Relaxed structures from a DFT study of a Si dangling bond (backed by two Si and one O) near the interface of SiO2 on Si(001)

They can include metastable forms and reference structures, such as a clean host or a free molecule. Learned potentials proposed many of the starting structures, and made any amorphous part.

A reaction's end (H7O86SSi166, net moment 1 μB), relaxed in r2SCAN:
260
Lattice="12.1738 0 0 0 12.1738 0 -0.3008 0.1299 29.8115" pbc="T T T"
O 5.981 6.074 0.093
Si 9.364 11.243 0.125
O 3.814 1.389 0.202
Si 2.471 8.953 0.397
Si 2.264 0.925 0.528
O 10.423 10.08 0.48
Si 4.492 5.556 0.629
Si 11.74 7.678 0.624
Si 7.119 10.564 0.63
Si 5.29 1.925 0.693
Si 11.913 3.907 0.717
Si 7.466 6.625 0.671
Si 9.567 3.283 0.886
O 9.892 0.298 1.02
Si 2.328 10.984 1.67
Si 3.526 7.342 1.814
Si 6.117 0.082 1.915
Si 1.12 2.434 1.936
Si 7.207 8.59 1.933
Si 10.918 9.425 1.923
Si 8.42 4.966 2.024
Si 12.111 5.866 1.967
Si 4.825 3.74 2.061
Si 9.669 1.397 2.216
Si 4.178 11.56 3.135
Si 1.772 6.64 3.245
Si 5.329 8.009 3.235
Si 0.523 10.417 3.155
Si 2.923 3.141 3.302
Si 9.047 9.091 3.326
Si 7.809 0.689 3.424
Si 11.59 1.785 3.44
Si 6.65 4.284 3.398
Si 10.256 5.556 3.371
Si 3.55 1.22 4.548
Si 1.132 8.548 4.53
Si 5.998 6.178 4.63
Si 4.755 9.805 4.619
Si 10.883 3.681 4.679
Si 2.37 4.917 4.707
Si 9.661 7.34 4.749
Si 8.447 10.961 4.658
Si -0.042 12.11 4.71
Si 7.209 2.482 4.776
Si 1.786 0.608 6.003
Si 5.336 1.832 6.005
Si 0.527 4.307 6.03
Si 4.207 5.525 6.023
Si 7.808 6.733 6.044
Si 11.53 7.969 6.006
Si 2.935 9.154 5.961
Si 6.599 10.367 5.998
Si 10.267 11.557 6.032
Si 9.071 3.071 6.062
Si 1.147 2.455 7.347
Si 9.674 1.228 7.381
Si 4.781 3.673 7.365
Si 8.436 4.9 7.396
Si -0.065 6.133 7.377
Si 3.572 7.349 7.361
Si 7.213 8.556 7.392
Si 10.886 9.756 7.401
Si 2.361 10.964 7.367
Si 5.987 12.192 7.363
Si 7.826 0.634 8.713
Si 11.501 1.856 8.721
Si 2.959 3.077 8.719
Si 6.607 4.266 8.737
Si 10.277 5.519 8.73
Si 1.76 6.722 8.734
Si 5.396 7.929 8.744
Si 0.535 10.392 8.743
Si 4.174 11.572 8.733
Si 9.05 9.145 8.753
Si -0.069 0.055 10.098
Si 3.557 1.249 10.075
Si 7.235 2.452 10.092
Si 10.903 3.687 10.084
Si 2.381 4.893 10.096
Si 5.996 6.084 10.11
Si 9.648 7.305 10.111
Si 1.128 8.544 10.076
Si 4.791 9.755 10.088
Si 8.441 10.997 10.082
Si 5.388 1.847 11.421
Si 9.067 3.09 11.44
Si 0.572 4.27 11.449
Si 11.484 7.922 11.443
Si 2.96 9.126 11.417
Si 6.612 10.386 11.431
Si 10.266 11.632 11.435
Si 1.745 0.661 11.47
Si 4.186 5.481 11.502
Si 7.826 6.677 11.478
Si 10.842 9.774 12.742
Si 2.35 10.952 12.738
Si 9.678 1.294 12.812
Si -0.024 6.091 12.79
Si 3.546 7.334 12.827
Si 7.198 8.543 12.758
Si 5.981 12.214 12.783
Si 1.177 2.485 12.884
Si 4.825 3.627 12.85
Si 8.46 4.858 12.877
Si 7.803 0.723 14.108
Si 5.384 7.975 14.136
Si 8.997 9.206 14.086
Si 0.527 10.307 14.053
Si 4.144 11.549 14.114
Si 11.486 1.903 14.22
Si 10.363 5.483 14.156
Si 1.756 6.672 14.222
Si 3.048 3.008 14.272
Si 6.622 4.235 14.252
Si 9.737 7.391 15.357
Si 8.348 11.058 15.418
Si -0.062 12.137 15.377
Si 5.992 6.163 15.464
Si 1.085 8.522 15.517
Si 4.789 9.776 15.529
Si 3.584 1.102 15.608
Si 2.509 4.879 15.6
Si 10.913 3.719 15.66
Si 7.281 2.251 15.9
Si 7.946 6.702 16.605
Si 10.315 11.381 16.624
H 8.308 1.357 16.669
Si 1.79 0.09 16.797
Si 11.281 8.395 16.814
Si 2.849 9.337 16.796
Si 6.415 10.954 16.778
Si 8.875 3.705 16.948
Si 0.691 4.313 16.95
Si 5.503 1.049 17.001
Si 4.325 5.57 16.995
O 10.725 9.883 17.11
O 8.343 5.229 17.183
O 2.333 10.803 17.301
O 0.44 5.761 17.649
H 4.82 4.344 17.694
O 7.855 7.793 17.812
O 3.083 8.416 18.145
O 1.312 0.74 18.211
O 1.043 3.321 18.2
O 6.825 10.245 18.218
S 10.287 0.49 18.301
O 11.378 7.848 18.351
O 9.142 3.266 18.496
H 8.997 0.322 18.638
Si 4.157 7.29 18.641
Si 7.014 8.742 18.802
Si 11.779 6.387 18.88
O 5.551 8.073 18.951
Si 1.587 2.073 19.066
O 10.451 5.52 19.126
Si 4.609 1.347 19.215
O 3.197 2.189 19.284
Si 9.681 4.222 19.688
O 4.334 12.019 19.82
O 3.729 6.671 20.09
O 5.651 2.127 20.186
O 0.535 6.479 20.181
O 7.838 8.848 20.186
O 0.776 1.95 20.465
O 10.74 3.372 20.523
O 8.447 4.742 20.557
H 2.125 11.024 20.589
O 6.059 5.73 20.839
O 8.024 1.485 21.114
Si 3.46 11.404 21.059
Si 11.55 2.195 21.24
O 8.711 11.16 21.168
O 10.607 0.871 21.318
Si 4.665 6.358 21.384
H 2.113 8.597 21.384
Si 6.561 2.04 21.521
Si 8.108 9.703 21.533
Si 7.254 4.959 21.593
Si 9.1 0.442 21.732
Si 0.586 6.97 21.715
O 4.16 10.089 21.691
O 11.346 7.691 22.033
O 1.847 7.931 22.022
O 6.726 3.525 22.137
O 3.339 0.36 22.211
O 5.034 7.701 22.194
O 3.961 5.244 22.319
O 6.694 9.823 22.295
O 9.176 9.013 22.51
O 5.859 1.078 22.632
Si 5.212 9.252 22.585
O 11.835 2.712 22.748
O 0.745 5.666 22.653
O 7.729 5.857 22.857
Si 4.336 1.144 23.209
O 3.892 2.689 23.166
O 9.96 4.585 23.198
Si 10.4 8.247 23.209
O 8.952 0.508 23.343
Si 3.854 4.237 23.578
Si 10.999 3.537 23.863
Si 8.963 5.663 23.886
O 9.772 7.042 24.099
Si 1.062 5.309 24.192
O 11.285 9.174 24.208
O 4.975 9.435 24.186
O 2.432 4.484 24.297
O 11.284 0.252 24.456
Si 9.833 0.944 24.618
O 4.248 0.457 24.68
O 10.084 2.533 24.734
O 5.03 4.519 24.664
O -0.121 4.359 24.775
O 1.157 6.681 25.021
O 1.694 12.006 24.952
O 4.804 7.059 25.129
O 8.443 5.114 25.304
Si 5.434 8.513 25.442
O 7.062 8.5 25.588
Si 0.216 12.172 25.595
Si 3.083 0.113 25.753
Si 4.947 5.622 25.847
Si 11.18 9.391 25.821
O 9.088 0.48 25.949
O 9.588 9.434 26.083
O -0.245 10.764 26.29
Si 1.124 7.39 26.47
O 2.264 8.537 26.496
O 0.31 1.334 26.552
O 11.867 8.147 26.619
Si 8.073 9.267 26.605
O 2.907 1.408 26.719
O 6.288 5.739 26.73
O 3.308 11.018 26.724
Si 7.756 5.066 26.756
O 3.679 5.258 26.76
O 7.458 10.755 26.802
O 4.824 8.988 26.87
O 7.454 3.541 27.181
Si 3.329 9.491 27.248
Si 8.273 12.094 27.201
Si 1.554 1.94 27.445
O 1.747 3.56 27.606
O 1.387 6.22 27.582
O 7.251 1.022 27.774
Si 2.477 5.016 27.802
O 8.722 5.859 27.791
O 8.171 8.466 28.005
Si 7.278 2.509 28.404
O 9.317 11.716 28.373
Si 8.739 7.158 28.793
O 3.029 9.39 28.838
O 1.27 1.217 28.87
H -0.163 4.274 29.119
O 5.886 2.622 29.239
H 6.044 10.476 29.191
O 8.559 2.784 29.344
O 3.16 5.161 29.267
O 10.273 7.43 29.313
O 0.676 8.461 29.802

A reaction's end (H7O86SSi166, net moment 1 μB), relaxed in r2SCAN:
260
Lattice="12.1738 0 0 0 12.1738 0 -0.3008 0.1299 29.8115" pbc="T T T"
O 5.981 6.073 0.094
Si 9.361 11.245 0.133
O 3.812 1.394 0.2
Si 2.467 8.956 0.41
Si 2.263 0.927 0.539
O 10.421 10.082 0.483
Si 4.494 5.559 0.639
Si 11.739 7.679 0.629
Si 7.116 10.568 0.637
Si 5.287 1.929 0.697
Si 11.912 3.907 0.726
Si 7.466 6.621 0.674
Si 9.565 3.285 0.892
O 9.893 0.303 1.02
Si 2.325 10.987 1.68
Si 3.525 7.344 1.822
Si 6.114 0.086 1.922
Si 1.12 2.436 1.946
Si 7.207 8.59 1.934
Si 10.916 9.427 1.928
Si 8.419 4.967 2.032
Si 12.11 5.867 1.974
Si 4.824 3.741 2.069
Si 9.667 1.399 2.221
Si 4.176 11.563 3.143
Si 5.329 8.01 3.24
Si 0.519 10.419 3.162
Si 2.922 3.142 3.312
Si 1.769 6.642 3.252
Si 9.045 9.092 3.33
Si 7.808 0.691 3.43
Si 11.587 1.786 3.448
Si 6.648 4.286 3.406
Si 10.256 5.556 3.38
Si 1.129 8.55 4.538
Si 3.548 1.221 4.558
Si 5.997 6.18 4.639
Si 4.755 9.806 4.625
Si 10.883 3.682 4.69
Si 2.367 4.919 4.718
Si 8.445 10.962 4.665
Si -0.045 12.111 4.72
Si 7.208 2.483 4.785
Si 9.657 7.342 4.756
Si 1.783 0.61 6.014
Si 5.335 1.832 6.014
Si 0.526 4.307 6.043
Si 4.205 5.528 6.033
Si 11.527 7.971 6.014
Si 2.934 9.155 5.967
Si 6.598 10.367 6.006
Si 10.264 11.556 6.042
Si 9.07 3.072 6.072
Si 7.805 6.732 6.054
Si 9.672 1.227 7.391
Si 1.146 2.455 7.361
Si 4.778 3.675 7.37
Si 8.433 4.9 7.405
Si -0.069 6.137 7.383
Si 3.572 7.354 7.368
Si 7.21 8.557 7.399
Si 10.883 9.755 7.413
Si 2.361 10.965 7.371
Si 5.989 12.193 7.369
Si 7.825 0.633 8.725
Si 11.497 1.856 8.736
Si 2.961 3.076 8.731
Si 6.602 4.266 8.744
Si 10.275 5.518 8.74
Si 1.757 6.726 8.738
Si 4.175 11.571 8.738
Si 5.396 7.933 8.755
Si 9.045 9.14 8.766
Si 0.536 10.392 8.751
Si -0.068 0.052 10.11
Si 3.564 1.244 10.084
Si 7.231 2.452 10.102
Si 10.9 3.691 10.096
Si 2.377 4.899 10.101
Si 5.991 6.085 10.119
Si 9.641 7.298 10.127
Si 1.128 8.546 10.086
Si 4.793 9.76 10.104
Si 8.438 10.994 10.093
Si 5.391 1.845 11.436
Si 9.061 3.094 11.446
Si 11.485 7.912 11.446
Si 2.961 9.128 11.429
Si 10.265 11.623 11.441
Si 1.751 0.659 11.476
Si 0.571 4.273 11.455
Si 4.178 5.486 11.507
Si 7.816 6.666 11.494
Si 6.613 10.393 11.452
Si 2.358 10.956 12.748
Si 9.685 1.294 12.802
Si 4.808 3.634 12.841
Si -0.028 6.09 12.8
Si 3.546 7.337 12.84
Si 7.18 8.535 12.766
Si 10.841 9.761 12.751
Si 5.997 12.225 12.818
Si 1.193 2.486 12.884
Si 8.443 4.848 12.904
Si 7.827 0.765 14.146
Si 8.997 9.169 14.093
Si 0.529 10.289 14.057
Si 4.153 11.549 14.136
Si 11.493 1.916 14.197
Si 10.358 5.479 14.167
Si 1.757 6.666 14.234
Si 5.377 7.976 14.165
Si 3.055 3.006 14.289
Si 6.575 4.226 14.276
Si -0.021 12.163 15.348
Si 9.719 7.364 15.405
Si 8.306 11.044 15.379
Si 5.979 6.165 15.491
Si 1.092 8.515 15.533
Si 3.599 1.102 15.631
Si 2.518 4.88 15.613
Si 4.783 9.779 15.559
Si 10.923 3.705 15.65
Si 7.157 2.395 15.751
Si 10.337 11.269 16.438
Si 7.94 6.611 16.649
Si 1.794 0.096 16.81
Si 11.294 8.362 16.825
Si 2.841 9.35 16.822
Si 6.429 10.938 16.792
Si 8.874 3.585 16.89
Si 0.692 4.307 16.931
Si 5.55 1.053 17.003
Si 4.319 5.575 17.03
O 8.29 5.095 17.157
O 10.762 9.879 17.153
O 2.309 10.809 17.344
O 0.42 5.758 17.625
H 4.818 4.365 17.753
O 7.859 7.65 17.912
O 1.221 0.744 18.207
O 1.034 3.333 18.21
O 3.074 8.431 18.176
O 6.935 10.194 18.193
S 10.151 0.285 18.385
O 9.183 3.144 18.446
O 11.366 7.83 18.374
Si 4.156 7.314 18.661
Si 7.042 8.696 18.82
Si 11.729 6.338 18.854
O 10.385 5.472 19.018
O 5.546 8.109 18.976
H 9.223 11.676 18.989
H 11.185 11.816 18.968
Si 1.57 2.074 19.058
Si 4.616 1.341 19.204
O 3.179 2.149 19.256
Si 9.655 4.168 19.616
O 4.36 12.014 19.816
O 3.719 6.743 20.144
O 5.624 2.146 20.195
O 0.43 6.343 20.191
O 7.858 8.845 20.211
O 0.753 1.943 20.457
O 10.732 3.386 20.502
O 8.404 4.671 20.474
H 2.146 11.023 20.571
O 6.064 5.743 20.809
O 8.002 1.491 21.115
H 2.408 7.979 21.102
O 8.717 11.176 21.146
Si 3.472 11.401 21.054
Si 11.534 2.216 21.233
O 10.585 0.88 21.264
Si 4.696 6.375 21.404
Si 6.538 2.053 21.525
Si 7.259 4.951 21.55
Si 8.119 9.712 21.552
Si 9.083 0.464 21.74
Si 0.54 6.959 21.677
O 4.199 10.11 21.698
O 1.721 8.056 21.773
O 6.714 3.539 22.134
O 11.318 7.673 22.055
O 3.34 0.372 22.195
O 5.062 7.715 22.218
O 3.986 5.259 22.328
O 6.716 9.84 22.322
O 9.203 9.064 22.532
O 5.853 1.087 22.639
Si 5.229 9.273 22.607
O 11.807 2.71 22.744
O 0.77 5.694 22.657
O 7.76 5.865 22.79
Si 4.324 1.151 23.209
O 3.891 2.7 23.164
O 9.963 4.598 23.202
Si 10.398 8.254 23.236
O 8.966 0.526 23.344
Si 3.864 4.246 23.587
Si 10.996 3.55 23.872
Si 8.948 5.671 23.875
O 9.737 7.057 24.112
Si 1.071 5.329 24.195
O 11.3 9.164 24.23
O 4.983 9.448 24.203
O 2.44 4.503 24.294
O 11.286 0.261 24.462
Si 9.839 0.956 24.635
O 4.237 0.462 24.676
O 10.085 2.546 24.745
O 5.035 4.526 24.675
O -0.11 4.367 24.766
O 1.153 6.695 25.034
O 1.691 12.006 24.958
O 4.804 7.066 25.132
O 8.39 5.118 25.274
Si 5.436 8.517 25.459
O 7.064 8.501 25.598
Si 0.216 12.178 25.607
Si 3.081 0.114 25.76
Si 11.182 9.394 25.842
Si 4.94 5.631 25.859
O 9.084 0.483 25.951
O 9.587 9.438 26.085
O -0.25 10.773 26.301
Si 1.124 7.395 26.49
O 2.266 8.54 26.508
O 0.31 1.341 26.556
O 11.867 8.153 26.642
Si 8.074 9.273 26.617
O 2.905 1.41 26.722
O 6.277 5.75 26.746
O 3.313 11.018 26.724
Si 7.745 5.077 26.751
O 3.665 5.266 26.759
O 7.456 10.762 26.8
O 4.824 8.988 26.885
O 7.451 3.552 27.181
Si 8.268 12.1 27.209
Si 3.329 9.495 27.264
Si 1.555 1.942 27.457
O 1.747 3.562 27.609
O 1.381 6.22 27.593
O 7.248 1.034 27.769
Si 2.474 5.018 27.814
O 8.728 5.879 27.76
O 8.173 8.476 28.015
Si 7.274 2.52 28.408
O 9.312 11.72 28.377
Si 8.741 7.159 28.794
O 3.026 9.399 28.849
O 1.269 1.215 28.876
H -0.164 4.272 29.127
O 5.881 2.628 29.238
H 6.045 10.485 29.193
O 8.557 2.794 29.343
O 3.164 5.162 29.271
O 10.274 7.43 29.312
O 0.675 8.461 29.803

A reaction's end (H7O86SSi166, net moment 1 μB), relaxed in r2SCAN:
260
Lattice="12.1738 0 0 0 12.1738 0 -0.3008 0.1299 29.8115" pbc="T T T"
O 5.975 6.069 0.098
Si 9.359 11.241 0.119
O 3.809 1.38 0.211
Si 2.465 8.95 0.403
Si 2.258 0.917 0.534
O 10.416 10.077 0.479
Si 4.485 5.551 0.632
Si 11.735 7.674 0.628
Si 7.113 10.561 0.627
Si 5.285 1.915 0.701
Si 11.906 3.902 0.722
Si 7.459 6.619 0.675
Si 9.56 3.277 0.89
O 9.884 0.294 1.02
Si 2.319 10.978 1.678
Si 3.518 7.337 1.819
Si 6.111 0.073 1.921
Si 1.112 2.428 1.941
Si 7.199 8.587 1.934
Si 10.91 9.423 1.923
Si 8.412 4.96 2.028
Si 12.103 5.861 1.973
Si 4.817 3.733 2.065
Si 9.661 1.389 2.219
Si 4.17 11.553 3.141
Si 5.321 8.004 3.239
Si 0.513 10.412 3.16
Si 2.914 3.134 3.308
Si 1.763 6.634 3.251
Si 9.039 9.085 3.327
Si 7.802 0.682 3.429
Si 11.582 1.777 3.445
Si 6.641 4.278 3.402
Si 10.247 5.548 3.377
Si 1.121 8.541 4.535
Si 3.539 1.212 4.554
Si 5.989 6.171 4.634
Si 4.746 9.798 4.624
Si 10.873 3.673 4.684
Si 2.36 4.911 4.714
Si 8.439 10.954 4.662
Si 12.121 12.102 4.717
Si 7.199 2.475 4.78
Si 9.649 7.334 4.752
Si 1.774 0.6 6.011
Si 5.326 1.824 6.009
Si 0.516 4.299 6.038
Si 4.197 5.521 6.029
Si 7.797 6.726 6.05
Si 11.518 7.962 6.011
Si 2.924 9.148 5.965
Si 6.592 10.358 6.003
Si 10.256 11.548 6.04
Si 9.061 3.064 6.067
Si 9.662 1.22 7.387
Si 1.135 2.446 7.357
Si 4.767 3.665 7.366
Si 8.424 4.892 7.4
Si 12.094 6.127 7.381
Si 3.562 7.347 7.367
Si 7.201 8.549 7.4
Si 10.871 9.746 7.41
Si 2.349 10.954 7.374
Si 5.98 12.184 7.366
Si 7.816 0.626 8.721
Si 11.486 1.848 8.731
Si 2.948 3.069 8.726
Si 6.592 4.256 8.736
Si 10.263 5.51 8.736
Si 1.747 6.719 8.733
Si 4.167 11.563 8.733
Si 5.384 7.928 8.756
Si 9.037 9.131 8.765
Si 0.52 10.381 8.751
Si -0.083 0.044 10.105
Si 3.555 1.235 10.075
Si 7.221 2.446 10.096
Si 10.887 3.682 10.094
Si 2.364 4.893 10.094
Si 5.978 6.072 10.108
Si 9.629 7.287 10.128
Si 1.111 8.532 10.086
Si 4.778 9.758 10.103
Si 8.427 10.985 10.089
Si 5.381 1.839 11.431
Si 9.048 3.087 11.447
Si 2.938 9.13 11.424
Si 10.252 11.612 11.443
Si 1.742 0.65 11.464
Si 0.561 4.269 11.453
Si 4.163 5.482 11.499
Si 7.801 6.65 11.487
Si 11.469 7.896 11.458
Si 6.601 10.39 11.451
Si 9.668 1.287 12.803
Si 4.796 3.631 12.837
Si -0.048 6.063 12.826
Si 3.521 7.335 12.824
Si 7.162 8.519 12.752
Si 10.83 9.749 12.75
Si 2.323 10.951 12.753
Si 5.986 12.223 12.819
Si 1.19 2.481 12.863
Si 8.431 4.837 12.909
Si 5.346 7.982 14.143
Si 8.971 9.153 14.062
Si 0.499 10.299 14.081
Si 4.125 11.553 14.119
Si 7.821 0.746 14.155
Si 11.505 1.886 14.161
Si 10.326 5.467 14.189
Si 1.746 6.673 14.233
Si 3.043 3.007 14.276
Si 6.559 4.224 14.273
Si 9.721 7.373 15.399
Si 8.321 11.004 15.362
Si -0.107 12.145 15.382
Si 5.963 6.182 15.469
Si 1.075 8.518 15.535
Si 4.753 9.786 15.539
Si 3.573 1.099 15.62
Si 2.525 4.89 15.597
Si 7.135 2.399 15.748
Si 10.971 3.448 15.883
Si 7.92 6.651 16.625
Si 10.239 11.361 16.598
Si 1.746 0.117 16.801
Si 11.277 8.41 16.831
Si 2.818 9.367 16.825
Si 6.421 10.931 16.757
H 11.052 2.258 16.873
Si 5.527 1.045 16.985
Si 8.806 3.607 16.951
Si 0.741 4.332 16.969
Si 4.315 5.589 17.017
O 8.236 5.13 17.124
O 10.775 9.919 17.131
O 2.289 10.833 17.328
O 0.428 5.802 17.599
H 4.814 4.369 17.722
O 7.839 7.697 17.875
S 9.489 0.329 18.205
O 1.23 0.82 18.181
O 3.068 8.445 18.172
O 6.845 10.197 18.175
O 1.167 3.43 18.27
O 11.357 7.857 18.368
O 9.072 3.236 18.521
H 10.659 0.849 18.608
Si 4.142 7.317 18.66
Si 11.738 6.37 18.84
Si 7.017 8.718 18.813
O 10.401 5.493 19.001
O 5.538 8.087 18.977
Si 1.611 2.107 19.075
Si 4.645 1.317 19.211
O 3.219 2.127 19.286
Si 9.66 4.223 19.659
O 4.397 11.989 19.819
O 3.711 6.727 20.135
O 5.662 2.13 20.18
O 0.449 6.374 20.171
O 7.831 8.861 20.198
O 0.786 1.979 20.466
O 10.759 3.406 20.483
O 8.47 4.78 20.567
H 2.156 11.039 20.552
O 6.071 5.754 20.824
Si 3.484 11.394 21.047
O 8.034 1.509 21.107
H 2.399 8.039 21.122
O 10.612 0.888 21.228
Si 11.548 2.223 21.218
O 8.713 11.165 21.204
Si 4.687 6.366 21.399
Si 6.571 2.05 21.515
Si 8.111 9.708 21.549
Si 7.262 4.976 21.589
Si 9.115 0.463 21.703
Si 0.549 6.96 21.669
O 4.184 10.09 21.699
O 1.717 8.066 21.8
O 6.726 3.543 22.12
O 11.316 7.641 22.06
O 3.365 0.363 22.191
O 5.03 7.702 22.228
O 3.984 5.24 22.316
O 6.705 9.815 22.328
O 9.177 9.004 22.518
O 5.876 1.094 22.635
O 0.795 5.683 22.632
Si 5.218 9.259 22.608
O 11.798 2.715 22.737
O 7.719 5.868 22.863
Si 4.348 1.144 23.203
O 3.898 2.689 23.169
O 9.945 4.59 23.211
Si 10.388 8.235 23.227
O 9.001 0.569 23.315
Si 3.869 4.235 23.581
Si 10.997 3.551 23.869
Si 8.946 5.666 23.901
O 9.748 7.045 24.132
Si 1.083 5.328 24.174
O 11.284 9.163 24.213
O 4.973 9.439 24.208
O 2.448 4.496 24.295
O 11.297 0.255 24.457
Si 9.854 0.962 24.619
O 4.254 0.456 24.673
O 5.042 4.521 24.668
O 10.116 2.548 24.773
O -0.106 4.381 24.751
O 1.172 6.697 25.01
O 1.704 11.999 24.955
O 4.798 7.059 25.141
O 8.42 5.103 25.309
Si 5.434 8.51 25.459
O 7.063 8.492 25.598
Si 0.226 12.166 25.596
Si 11.183 9.385 25.825
Si 3.094 12.283 25.752
O 9.086 0.472 25.929
Si 4.946 5.621 25.855
O 9.591 9.429 26.094
O -0.241 10.759 26.29
Si 1.131 7.389 26.467
O 2.269 8.538 26.506
O 0.319 1.325 26.555
O 11.872 8.141 26.622
Si 8.076 9.263 26.611
O 2.915 1.403 26.721
O 6.281 5.744 26.745
O 3.322 11.016 26.726
Si 7.745 5.065 26.766
O 3.679 5.242 26.763
O 7.461 10.753 26.8
O 4.828 8.981 26.89
O 7.44 3.543 27.193
Si 8.277 12.094 27.19
Si 3.333 9.492 27.258
Si 1.561 1.931 27.449
O 1.747 3.551 27.611
O 1.387 6.212 27.572
O 7.254 1.021 27.764
Si 2.475 5.008 27.803
O 8.72 5.859 27.794
O 8.169 8.467 28.014
Si 7.273 2.502 28.408
O 9.318 11.72 28.368
Si 8.734 7.155 28.799
O 3.024 9.396 28.847
O 1.272 1.207 28.873
H -0.169 4.269 29.124
O 5.882 2.606 29.246
H 6.033 10.474 29.191
O 8.555 2.776 29.348
O 3.153 5.16 29.269
O 10.268 7.425 29.318
O 0.671 8.455 29.806
